Relaxed surfaces of TaLa3N4 (C2/m)

Miller indices refer to the conventional cell with roughly a = 12.0 Å, b = 3.5 Å, c = 6.2 Å, beta = 101.8°. A slab's termination, or an adsorbate's site, needn't be the most stable one. Unless it was free, the lattice is the bulk crystal's, which may come from another functional.

A (100) slab (6 La, 8 N and 2 Ta atoms), relaxed in RPBE with the first 6 atoms held:
16
Lattice="3.4913 0 0 0 6.2671 0 0 0 27.3066" pbc="T T F"
N 0 5.948 11.912
N 1.746 3.356 11.995
La 0 4.165 13.601
La 1.746 0.917 13.705
N 0 1.726 15.312
N 1.746 5.401 15.395
La 0 5.677 8.005
N 1.746 0.373 9.284
N 0 4.248 9.666
La 0 2.007 10.51
Ta 1.746 5.075 10.842
Ta 0 0.007 16.465
La 1.746 3.075 16.797
N 1.746 0.834 17.641
N 0 4.709 18.023
La 1.746 5.672 19.302

A (100) slab with N added as an adsorbate (12 La, 17 N and 4 Ta atoms), relaxed in RPBE with the first 22 atoms held:
33
Lattice="-6.9827 0 0 -3.4913 -6.2671 0 0 0 27.3066" pbc="T T F"
La -6.983 -0.59 6.755
La -3.491 -0.59 6.755
N -8.728 -5.894 8.034
N -5.237 -5.894 8.034
N -6.983 -2.019 8.416
N -3.491 -2.019 8.416
La -6.983 -4.26 9.26
La -3.491 -4.26 9.26
Ta -5.237 -1.192 9.592
Ta -1.746 -1.192 9.592
N -5.237 -2.911 10.745
N -1.746 -2.911 10.745
N -6.983 -0.319 10.662
N -3.491 -0.319 10.662
La -6.983 -2.102 12.351
La -3.491 -2.102 12.351
La -8.728 -5.35 12.455
La -5.237 -5.35 12.455
N -6.983 -4.541 14.062
N -3.491 -4.541 14.062
N -5.237 -0.866 14.145
N -1.746 -0.866 14.145
Ta -3.491 -6.257 15.226
Ta -6.983 -6.263 15.264
La -8.739 -3.23 15.63
La -5.226 -3.23 15.63
N -8.738 -5.461 16.379
N -5.228 -5.461 16.379
N -3.491 -1.552 16.587
N -6.983 -1.566 16.798
N -3.491 -2.385 17.733
La -5.222 -0.661 18.084
La -1.76 -0.661 18.084

A (100) slab (12 La, 16 N and 4 Ta atoms), relaxed in RPBE with the first 22 atoms held:
32
Lattice="-6.9827 0 0 -3.4913 -6.2671 0 0 0 27.3066" pbc="T T F"
La -6.983 -0.59 6.755
La -3.491 -0.59 6.755
N -8.728 -5.894 8.034
N -5.237 -5.894 8.034
N -6.983 -2.019 8.416
N -3.491 -2.019 8.416
La -6.983 -4.26 9.26
La -3.491 -4.26 9.26
Ta -5.237 -1.192 9.592
Ta -1.746 -1.192 9.592
N -5.237 -2.911 10.745
N -1.746 -2.911 10.745
N -6.983 -0.319 10.662
N -3.491 -0.319 10.662
La -6.983 -2.102 12.351
La -3.491 -2.102 12.351
La -8.728 -5.35 12.455
La -5.237 -5.35 12.455
N -6.983 -4.541 14.062
N -3.491 -4.541 14.062
N -5.237 -0.866 14.145
N -1.746 -0.866 14.145
Ta -6.983 -6.262 15.217
Ta -3.491 -6.261 15.218
La -8.728 -3.192 15.545
La -5.237 -3.192 15.545
N -8.729 -5.432 16.391
N -5.236 -5.432 16.391
N -6.983 -1.554 16.772
N -3.491 -1.553 16.772
La -5.237 -0.596 18.054
La -1.746 -0.596 18.054
